Relaxed structures: R-3m Sr3P2O8(0001) on P63/mmc InSe(0001)

4 cells of Sr3P2O8(0001) on 7 of InSe(0001), with [2-1-10] along [5-4-10]; the film is strained by −0.7% and −0.7% in the plane and +0.7% along its normal. The learned potential PET-MAD placed the film on the substrate, for up to three pairs of terminations. DFT then relaxed up to 6 Å on each side of the interface, with the rest of the substrate held and the rest of the film rigid, and the same atoms of each slab alone.

The interface (42 In, 96 O, 24 P, 42 Se and 36 Sr atoms), relaxed in r2SCAN+rVV10:
240
Lattice="-2.0128 10.4589 0 -8.0513 -6.9726 0 0 0 57.6" pbc="T T F"
Se -8.045 -4.643 7.168
Se -6.032 -1.156 7.168
Se -2.006 -1.156 7.168
Se -8.045 2.33 7.168
Se -4.019 2.33 7.168
Se -6.032 5.816 7.168
Se -2.006 5.816 7.168
In -8.045 -2.317 8.438
In -4.02 -2.317 8.438
In -6.033 1.17 8.438
In -2.007 1.17 8.438
In -8.045 4.656 8.438
In -4.02 4.656 8.438
In -2.007 8.142 8.438
In -8.051 -2.324 11.236
In -4.026 -2.324 11.236
In -6.038 1.162 11.236
In -2.013 1.162 11.236
In -8.051 4.648 11.236
In -4.026 4.648 11.236
In -2.013 8.135 11.236
Se -8.051 -4.648 12.503
Se -6.038 -1.162 12.503
Se -2.013 -1.162 12.503
Se -8.051 2.324 12.503
Se -4.026 2.324 12.503
Se -6.038 5.811 12.503
Se -2.013 5.811 12.503
Se -8.051 -2.324 15.632
Se -4.026 -2.324 15.632
Se -6.038 1.162 15.632
Se -2.013 1.162 15.632
Se -8.051 4.648 15.632
Se -4.026 4.648 15.632
Se -2.013 8.135 15.632
In -8.051 -4.648 16.9
In -6.038 -1.162 16.9
In -2.013 -1.162 16.9
In -8.051 2.324 16.9
In -4.026 2.324 16.9
In -6.038 5.811 16.9
In -2.013 5.811 16.9
In -8.051 -4.648 19.691
In -6.038 -1.162 19.691
In -2.013 -1.162 19.691
In -8.051 2.324 19.691
In -4.026 2.324 19.691
In -6.038 5.811 19.691
In -2.013 5.811 19.691
Se -8.051 -2.324 20.959
Se -4.026 -2.324 20.959
Se -6.038 1.162 20.959
Se -2.013 1.162 20.959
Se -8.051 4.648 20.959
Se -4.026 4.648 20.959
Se -2.013 8.135 20.959
Se -8.051 -4.648 24.088
Se -6.038 -1.162 24.088
Se -2.013 -1.162 24.088
Se -8.051 2.324 24.088
Se -4.026 2.324 24.088
Se -6.038 5.811 24.088
Se -2.013 5.811 24.088
In -4.033 -2.325 25.349
In -6.035 1.164 25.35
In -8.052 -2.325 25.374
In -2.01 1.169 25.352
In -8.054 4.645 25.35
In -4.028 4.651 25.354
In -2.008 8.128 25.351
In -4.079 -2.356 28.135
In -6.04 1.172 28.136
In -2.001 1.226 28.139
In -8.055 4.635 28.136
In -4.022 4.644 28.143
In -1.952 8.096 28.137
In -8.057 -2.333 28.179
Se -2.01 -1.166 29.264
Se -6.043 -1.146 29.43
Se -8.042 2.316 29.444
Se -4.021 2.329 29.434
Se -6.048 5.801 29.422
Se -8.031 -4.658 29.456
Se -2.023 5.796 29.452
Sr -2.854 3.94 32.449
Sr -5.877 -4.767 32.451
Sr -1.847 -1.291 32.475
Sr -6.88 0.46 32.451
O -7.831 -6.585 32.812
O -8.368 -3.81 32.822
O -3.8 -3.109 32.809
O -6.464 -2.189 32.84
O -8.821 -1.35 32.811
O -4.332 -0.33 32.806
O -2.451 1.321 32.811
O -9.354 1.419 32.799
O -4.824 2.121 32.834
O -7.474 3.072 32.834
O -5.323 4.895 32.806
O -3.444 6.545 32.833
P -7.89 -2.448 33.364
P -3.865 1.033 33.355
P -8.896 2.784 33.354
P -4.867 6.262 33.355
O -5.887 -4.782 34.776
Sr -4.847 -1.866 34.786
O -1.863 -1.298 34.793
O -6.894 0.45 34.776
Sr -0.848 1.62 34.786
Sr -5.867 3.377 34.788
O -2.87 3.931 34.775
Sr -1.827 6.859 34.786
O -7.911 -2.446 34.904
O -3.855 1.015 34.897
O -8.918 2.767 34.895
O -4.891 6.256 34.896
P -5.88 -4.775 36.31
P -1.851 -1.291 36.325
P -6.881 0.455 36.31
P -2.859 3.941 36.309
O -7.309 -5.045 36.826
O -5.399 -3.401 36.818
O -3.278 -1.563 36.842
O -5.929 -0.646 36.82
O -1.37 0.085 36.83
O -8.308 0.185 36.831
O -6.399 1.83 36.817
O -1.909 2.84 36.823
O -4.286 3.672 36.83
O -6.943 4.582 36.824
O -2.377 5.317 36.815
O -2.91 8.067 36.832
Sr -7.888 -2.45 37.343
Sr -3.863 1.036 37.343
Sr -8.895 2.779 37.343
Sr -4.869 6.266 37.343
Sr -4.868 -1.869 38.919
Sr -0.843 1.617 38.919
Sr -5.875 3.36 38.919
Sr -1.849 6.846 38.919
O -6.811 -3.667 39.456
O -7.371 -0.908 39.455
O -2.786 -0.181 39.456
O -5.455 0.714 39.456
O -7.818 1.562 39.456
O -3.346 2.578 39.455
O -1.429 4.2 39.456
O -8.378 4.322 39.455
O -3.792 5.049 39.456
O -6.462 5.943 39.456
O -4.352 7.808 39.455
O -2.436 9.43 39.456
P -5.875 -4.773 39.986
P -1.849 -1.287 39.986
P -6.881 0.456 39.986
P -2.855 3.942 39.986
Sr -7.888 -2.449 41.442
O -4.869 -1.868 41.37
Sr -3.863 1.038 41.442
O -0.843 1.618 41.37
Sr -8.895 2.781 41.442
O -5.875 3.361 41.37
Sr -4.869 6.267 41.442
O -1.849 6.848 41.37
O -5.873 -4.774 41.515
O -1.848 -1.288 41.515
O -6.88 0.455 41.515
O -2.854 3.942 41.515
P -4.869 -1.869 42.9
P -0.844 1.618 42.9
P -5.876 3.361 42.9
P -1.85 6.847 42.9
O -7.957 -6.46 43.43
O -8.405 -3.991 43.43
O -3.931 -2.973 43.43
O -6.295 -2.128 43.43
O -8.963 -1.23 43.43
O -4.38 -0.504 43.43
O -9.412 1.239 43.43
O -2.269 1.358 43.43
O -4.938 2.256 43.43
O -7.302 3.101 43.43
O -5.386 4.725 43.43
O -3.276 6.587 43.43
Sr -5.876 -4.774 43.967
Sr -1.85 -1.288 43.967
Sr -6.882 0.455 43.967
Sr -2.857 3.942 43.967
Sr -7.887 -2.45 45.542
Sr -3.862 1.036 45.542
Sr -8.894 2.779 45.542
Sr -4.868 6.265 45.542
O -7.465 -5.085 46.058
O -5.35 -3.24 46.059
O -3.439 -1.599 46.058
O -5.816 -0.765 46.065
O -8.471 0.144 46.058
O -1.325 0.246 46.059
O -6.357 1.989 46.059
O -1.79 2.721 46.065
O -4.446 3.63 46.058
O -6.823 4.464 46.065
O -2.331 5.476 46.059
O -2.797 7.951 46.065
P -4.867 -1.869 46.574
P -0.841 1.617 46.574
P -5.873 3.361 46.574
P -1.848 6.847 46.574
O -7.879 -2.461 47.976
O -3.853 1.025 47.976
O -8.885 2.768 47.976
O -4.86 6.255 47.976
Sr -5.88 -4.765 48.101
O -4.861 -1.875 48.108
Sr -1.854 -1.279 48.101
Sr -6.886 0.464 48.101
O -0.835 1.612 48.108
O -5.867 3.355 48.108
Sr -2.861 3.95 48.101
O -1.842 6.841 48.108
P -7.886 -2.45 49.518
P -3.86 1.036 49.518
P -8.892 2.779 49.518
P -4.867 6.266 49.518
O -6.952 -3.546 50.066
O -7.406 -1.087 50.051
O -2.926 -0.06 50.066
O -5.282 0.777 50.052
O -7.958 1.683 50.066
O -3.381 2.399 50.051
O -8.413 4.143 50.051
O -1.257 4.264 50.052
O -3.932 5.17 50.066
O -6.289 6.007 50.052
O -4.387 7.629 50.051
O -2.263 9.493 50.052
Sr -4.868 -1.868 50.428
Sr -0.843 1.618 50.428
Sr -5.875 3.361 50.428
Sr -1.849 6.848 50.428

The strained slab of R-3m Sr3P2O8(0001) alone (96 O, 24 P and 36 Sr atoms), relaxed in r2SCAN+rVV10:
156
Lattice="-2.0128 10.4589 0 -8.0513 -6.9726 0 0 0 32" pbc="T T F"
Sr -5.875 -4.775 7.017
Sr -1.85 -1.288 7.017
Sr -6.883 0.455 7.017
Sr -2.856 3.941 7.016
O -7.826 -6.588 7.378
O -8.359 -3.814 7.37
O -3.803 -3.103 7.381
O -6.471 -2.175 7.378
O -8.835 -1.359 7.381
O -4.333 -0.328 7.371
O -2.444 1.31 7.38
O -9.367 1.415 7.373
O -4.807 2.127 7.378
O -7.477 3.051 7.378
O -5.341 4.901 7.373
O -3.452 6.539 7.375
P -7.889 -2.452 7.917
P -3.862 1.035 7.917
P -8.895 2.778 7.917
P -4.869 6.264 7.917
O -5.876 -4.78 9.332
Sr -4.869 -1.863 9.344
O -1.85 -1.294 9.332
O -6.882 0.449 9.332
Sr -0.84 1.622 9.344
Sr -5.874 3.363 9.344
O -2.857 3.935 9.332
Sr -1.853 6.85 9.344
O -7.889 -2.46 9.457
O -3.866 1.028 9.457
O -8.896 2.774 9.457
O -4.867 6.258 9.457
P -5.875 -4.776 10.867
P -1.85 -1.289 10.867
P -6.883 0.453 10.867
P -2.856 3.939 10.867
O -7.304 -5.046 11.379
O -5.395 -3.402 11.375
O -3.28 -1.559 11.379
O -5.934 -0.649 11.38
O -1.37 0.085 11.375
O -8.312 0.183 11.378
O -6.402 1.828 11.376
O -1.907 2.838 11.379
O -4.286 3.669 11.379
O -6.938 4.581 11.379
O -2.376 5.314 11.376
O -2.914 8.068 11.38
Sr -7.889 -2.451 11.9
Sr -3.864 1.035 11.9
Sr -8.896 2.778 11.9
Sr -4.87 6.265 11.9
Sr -4.869 -1.87 13.476
Sr -0.843 1.616 13.476
Sr -5.875 3.359 13.476
Sr -1.849 6.845 13.476
O -6.812 -3.668 14.013
O -7.372 -0.909 14.012
O -2.786 -0.182 14.013
O -5.456 0.713 14.012
O -7.818 1.561 14.013
O -3.346 2.577 14.012
O -1.43 4.199 14.012
O -8.378 4.32 14.012
O -3.793 5.047 14.013
O -6.462 5.942 14.012
O -4.353 7.807 14.012
O -2.436 9.429 14.012
P -5.875 -4.775 14.543
P -1.85 -1.288 14.543
P -6.882 0.455 14.543
P -2.856 3.941 14.543
O -4.869 -1.869 15.927
O -0.844 1.617 15.927
O -5.876 3.36 15.927
O -1.85 6.847 15.927
Sr -7.889 -2.45 15.999
Sr -3.863 1.037 15.999
Sr -8.895 2.78 15.999
Sr -4.87 6.266 15.999
O -5.874 -4.775 16.072
O -1.849 -1.289 16.072
O -6.88 0.454 16.072
O -2.855 3.94 16.072
P -4.87 -1.87 17.456
P -0.844 1.616 17.456
P -5.876 3.36 17.456
P -1.851 6.846 17.456
O -7.958 -6.461 17.986
O -8.406 -3.992 17.986
O -3.932 -2.975 17.986
O -6.296 -2.129 17.986
O -8.964 -1.232 17.986
O -4.38 -0.505 17.986
O -9.412 1.238 17.986
O -2.27 1.357 17.986
O -4.938 2.255 17.986
O -7.302 3.1 17.986
O -5.387 4.724 17.986
O -3.276 6.586 17.986
Sr -5.876 -4.775 18.523
Sr -1.851 -1.289 18.523
Sr -6.883 0.454 18.523
Sr -2.857 3.94 18.523
Sr -7.888 -2.451 20.099
Sr -3.862 1.035 20.099
Sr -8.894 2.778 20.099
Sr -4.869 6.264 20.099
O -7.465 -5.086 20.614
O -5.351 -3.241 20.615
O -3.44 -1.6 20.614
O -5.817 -0.766 20.622
O -8.472 0.143 20.614
O -1.325 0.245 20.615
O -6.357 1.988 20.615
O -1.791 2.72 20.622
O -4.446 3.629 20.614
O -6.823 4.463 20.622
O -2.332 5.475 20.615
O -2.797 7.949 20.622
P -4.868 -1.87 21.131
P -0.842 1.616 21.131
P -5.874 3.36 21.131
P -1.848 6.846 21.131
O -7.88 -2.462 22.533
O -3.854 1.024 22.533
O -8.886 2.767 22.533
O -4.86 6.254 22.533
Sr -5.88 -4.766 22.658
O -4.862 -1.876 22.664
Sr -1.855 -1.28 22.658
Sr -6.887 0.463 22.658
O -0.836 1.61 22.664
O -5.868 3.354 22.664
Sr -2.861 3.949 22.658
O -1.842 6.84 22.664
P -7.887 -2.451 24.075
P -3.861 1.035 24.075
P -8.893 2.778 24.075
P -4.867 6.264 24.075
O -6.952 -3.547 24.623
O -7.407 -1.088 24.607
O -2.926 -0.061 24.623
O -5.283 0.776 24.609
O -7.959 1.682 24.623
O -3.381 2.398 24.607
O -8.413 4.141 24.607
O -1.257 4.263 24.609
O -3.933 5.169 24.623
O -6.289 6.006 24.609
O -4.388 7.628 24.607
O -2.264 9.492 24.609
Sr -4.869 -1.869 24.985
Sr -0.843 1.617 24.985
Sr -5.875 3.36 24.985
Sr -1.85 6.847 24.985
